Relaxed surfaces of SnV2Br6 (P-1)

Miller indices refer to the conventional cell with roughly a = 6.3 Å, b = 6.8 Å, c = 12.3 Å, alpha = 84.3°, beta = 80.5°, gamma = 88.2°. A slab's termination, or an adsorbate's site, needn't be the most stable one. Unless it was free, the lattice is the bulk crystal's, which may come from another functional.

A (111) slab (36 Br, 6 Sn and 12 V atoms), relaxed in r2SCAN+rVV10 with the first 18 atoms held:
54
Lattice="9.1675 0 0 3.7284 12.2893 0 0 0 27.9647" pbc="T T F"
Br 2.537 3.286 11.905
Br 8.871 10.148 11.928
V 5.067 3.8 12.134
V 11.515 9.945 12.134
Br 4.992 9.741 12.341
Br 7.598 4.314 12.363
Sn 3.147 0.127 12.833
Br 11.093 7.736 13.466
Br 5.112 1.856 13.87
Br 4.659 5.361 14.214
Br 11.284 11.286 14.334
V 2.958 3.331 14.447
V 9.406 9.476 14.447
Br 7.527 7.666 14.559
Br 1.256 1.302 14.679
Br 9.971 4.807 15.023
Br 7.718 11.216 15.428
Sn 2.768 6.535 16.06
Br 1.74 4.287 5.924
Br 6.745 4.318 7.223
Br 4.131 11.177 7.311
V 9.224 4.657 7.56
Br 9.139 10.976 7.67
V 6.657 10.978 7.886
Sn 7.336 0.843 8.316
Br 6.186 8.732 8.892
Br 9.273 2.815 9.29
Br 8.907 6.325 9.515
Br 2.535 0.145 9.837
V 7.169 4.309 9.778
V 4.464 10.465 9.848
Br 11.736 8.743 9.872
Br 5.493 2.268 10.004
Br 4.994 5.752 10.38
Br 11.908 12.202 10.842
Sn 7.034 7.38 11.464
Br 4.598 9.279 16.36
Br 7.439 2.636 16.664
V 7.188 8.982 16.712
V 10.024 2.878 16.757
Br 3.401 3.318 16.985
Br 9.846 8.719 16.988
Br 6.592 6.581 17.7
Sn 11.535 11.555 17.789
Br 0.835 0.957 18.544
V 4.906 8.438 18.754
Br 9.774 4.459 18.918
V 7.994 2.569 19.127
Br 7.01 9.876 19.139
Br 3.26 6.604 19.159
Br 6.372 0.663 19.679
Sn 8.098 6.419 19.909
Br 3.294 10.09 19.889
Br 6.599 4.264 20.562

A (11-1) slab (36 Br, 6 Sn and 12 V atoms), relaxed in r2SCAN+rVV10 with the first 21 atoms held:
54
Lattice="9.1675 0 0 4.4573 13.9287 0 0 0 27.1509" pbc="T T F"
Br 5.475 7.972 11.361
Br 9.362 3.571 11.59
Br 7.598 11.056 11.71
V 2.839 3.556 11.88
V 5.067 10.52 11.88
Br 11.704 9.984 12.05
Br 5.483 3.54 12.169
Br 4.659 13.068 12.399
Br 2.607 6.019 12.634
Sn 7.479 1.243 12.998
Br 9.971 13.191 13.371
Br 8.209 6.693 13.498
V 9.896 4.741 13.92
V 12.125 11.705 13.92
Br 2.417 2.789 14.342
Br 5.112 10.219 14.469
Sn 3.147 8.238 14.842
Br 8.018 3.463 15.206
Br 10.424 10.342 15.441
Br 5.143 5.941 15.671
Br 12.546 13.427 15.79
Br 10.604 6.748 6.567
Br 4.633 0.98 7.559
V 9.072 8.065 7.805
Br 0.482 0.713 7.882
Br 6.623 7.446 8.028
Br 8.609 10.598 8.036
V 7.161 1.149 8.092
Br 6.885 3.589 8.501
Sn 6.951 13.015 9.158
Br 4.984 10.839 9.273
Br 3.274 4.213 9.421
V 4.956 2.341 9.823
V 7.111 9.316 9.778
Br 9.281 7.871 10.341
Br 6.615 0.299 10.361
Sn 7.34 5.826 10.791
Br 3.094 1.031 11.187
Br 7.265 12.83 15.64
V 9.945 12.889 15.943
V 7.771 5.9 15.965
Br 10.406 6.002 16.214
Br 5.203 1.482 16.276
Br 7.638 8.481 17.086
Sn 6.462 10.934 17.483
Br 4.009 8.992 17.609
Br 1.332 1.795 17.73
Sn 3.455 3.692 17.705
V 3.455 0.423 17.789
V 5.606 6.956 17.981
Br 7.353 5.167 18.409
Br 9.24 12.206 18.425
Br 3.818 5.882 19.468
Br 4.26 1.926 19.692

A (11-1) slab (60 Br, 10 Sn and 20 V atoms), relaxed in r2SCAN+rVV10 with the first 21 atoms held:
90
Lattice="9.1675 0 0 4.4573 13.9287 0 0 0 35.3122" pbc="T T F"
Br 10.424 10.342 15.441
Br 5.143 5.941 15.671
Br 12.546 13.427 15.79
V 7.787 5.926 15.96
V 10.015 12.89 15.96
Br 7.485 12.354 16.13
Br 10.431 5.911 16.25
Br 5.15 1.51 16.479
Br 7.555 8.389 16.715
Sn 3.259 3.614 17.079
Br 1.295 1.633 17.452
Br 3.989 9.063 17.579
V 3.448 0.147 18.001
V 5.677 7.111 18.001
Br 7.365 5.159 18.423
Br 10.06 12.589 18.55
Sn 8.095 10.609 18.923
Br 3.799 5.833 19.287
Br 6.204 12.713 19.522
Br 10.091 8.311 19.751
Br 3.869 1.868 19.871
Br 10.026 6.151 6.616
Br 4.666 0.949 7.556
V 8.775 7.848 7.707
Br 8.349 10.407 7.782
Br 0.493 0.713 7.87
V 7.181 1.119 8.113
Br 6.334 7.286 8.068
Br 6.916 3.567 8.503
Sn 6.921 12.933 9.109
Br 4.858 10.832 9.197
Br 3.324 4.224 9.403
V 6.941 9.246 9.671
V 4.981 2.307 9.81
Br 9.144 7.838 10.232
Br 6.647 0.316 10.4
Sn 7.218 5.8 10.746
Br 3.072 1.03 11.128
Br 5.423 7.978 11.438
Br 7.554 11.056 11.455
Br 9.346 3.549 11.604
V 2.845 3.569 11.827
V 5 10.533 11.807
Br 11.646 9.992 12.047
Br 5.493 3.461 12.18
Br 4.675 13.064 12.415
Br 2.581 6.022 12.62
Sn 7.512 1.267 13.13
Br 9.956 13.193 13.396
Br 8.192 6.669 13.489
V 9.892 4.735 13.913
V 12.113 11.703 13.912
Br 2.425 2.797 14.329
Br 5.113 10.225 14.415
Sn 3.16 8.232 14.846
Br 8.029 3.454 15.247
Br 7.995 0.877 20.042
V 1.349 1.35 20.031
V 3.546 8.269 20.074
Br 6.216 8.274 20.331
Br 12.451 10.758 20.76
Br 10.104 3.814 20.856
Sn 8.212 6.094 21.037
Br 6.408 3.937 21.587
Br 8.895 11.426 21.714
V 8.346 2.284 22.137
V 10.606 9.441 22.117
Br 3.149 7.557 22.493
Br 1.341 0.69 22.625
Sn 12.615 12.529 23.204
Br 6.364 0.921 23.324
Br 8.702 8.171 23.335
Br 5.688 10.631 23.729
Br 3.542 3.605 23.827
V 6.17 3.389 24.164
V 8.308 10.617 24.152
Br 8.847 3.485 24.414
Br 6.165 5.934 24.511
Br 10.986 10.585 24.517
Sn 1.924 1.676 25.182
Br 8.016 13.051 25.267
Br 13.475 13.495 25.821
V 4.364 4.929 26.021
Br 2.347 6.51 25.95
Sn 4.627 8.167 26.063
V 6.046 11.541 26.134
Br 7.77 9.699 26.517
Br 5.639 2.796 26.609
Br 4.324 10.434 27.697
Br 5.248 6.361 27.996
